Relaxed crystal structures

TiVS2 (P-3m1), relaxed in r2SCAN:
{"group": "P-3m1", "cell": {"a": 3.455, "c": 6.055}, "sites": [["V", "1a", 0, 0, 0], ["Ti", "1b", 0, 0, 0.5], ["S", "2d", "1/3", "2/3", 0.245]]}

TiVS2 (P63/mmc), relaxed in r2SCAN:
{"group": "P6_3/mmc", "cell": {"a": 3.355, "c": 12.411}, "sites": [["V", "2a", 0, 0, 0], ["Ti", "2b", 0, 0, 0.25], ["S", "4f", "1/3", "2/3", 0.1231]]}

LiTi2VS4 (P-3m1), relaxed in r2SCAN:
{"group": "P-3m1", "cell": {"a": 3.452, "c": 12.247}, "sites": [["V", "1a", 0, 0, 0], ["Li", "1b", 0, 0, 0.5], ["Ti", "2c", 0, 0, 0.2484], ["S", "2d", "1/3", "2/3", 0.1207], ["S", "2d", "1/3", "2/3", 0.6342]]}

Fe2TiS4 (P-3m1), relaxed in r2SCAN:
{"group": "P-3m1", "cell": {"a": 3.557, "c": 12.605}, "sites": [["Ti", "1b", 0, 0, 0.5], ["Fe", "2d", "1/3", "2/3", 0.2057], ["S", "2d", "1/3", "2/3", 0.3898], ["S", "2d", "1/3", "2/3", 0.8638]]}

Co2TiS4 (P-3m1), relaxed in r2SCAN:
{"group": "P-3m1", "cell": {"a": 3.465, "c": 12.483}, "sites": [["Ti", "1b", 0, 0, 0.5], ["Co", "2d", "1/3", "2/3", 0.2044], ["S", "2d", "1/3", "2/3", 0.3868], ["S", "2d", "1/3", "2/3", 0.8641]]}

Ti2V3S6 (R-3), relaxed in r2SCAN:
{"group": "R-3", "cell": {"a": 5.998, "c": 17.639}, "sites": [["V", "3a", 0, 0, 0], ["V", "6c", 0, 0, 0.3367], ["Ti", "6c", 0, 0, 0.1682], ["S", "18f", 0.3342, 0.0002, 0.2509]]}

LiTiV2S4 (P-3m1), relaxed in r2SCAN:
{"group": "P-3m1", "cell": {"a": 3.472, "c": 12.089}, "sites": [["Ti", "1a", 0, 0, 0], ["Li", "1b", 0, 0, 0.5], ["V", "2c", 0, 0, 0.2513], ["S", "2d", "1/3", "2/3", 0.1228], ["S", "2d", "1/3", "2/3", 0.6369]]}

TiV3S4 (P-3m1), relaxed in r2SCAN:
{"group": "P-3m1", "cell": {"a": 3.512, "c": 11.831}, "sites": [["Ti", "1a", 0, 0, 0], ["V", "1b", 0, 0, 0.5], ["V", "2c", 0, 0, 0.2527], ["S", "2d", "1/3", "2/3", 0.1288], ["S", "2d", "1/3", "2/3", 0.6237]]}

Cr3Ti2S6 (R-3), relaxed in r2SCAN:
{"group": "R-3", "cell": {"a": 6.015, "c": 17.373}, "sites": [["Cr", "3a", 0, 0, 0], ["Cr", "6c", 0, 0, 0.3388], ["Ti", "6c", 0, 0, 0.1665], ["S", "18f", 0.3308, 0.0029, 0.2526]]}

CrTi2V2S6 (R-3), relaxed in r2SCAN:
{"group": "R-3", "cell": {"a": 6.003, "c": 17.727}, "sites": [["Cr", "3a", 0, 0, 0], ["V", "6c", 0, 0, 0.3371], ["Ti", "6c", 0, 0, 0.1699], ["S", "18f", 0.3371, 0.003, 0.2518]]}
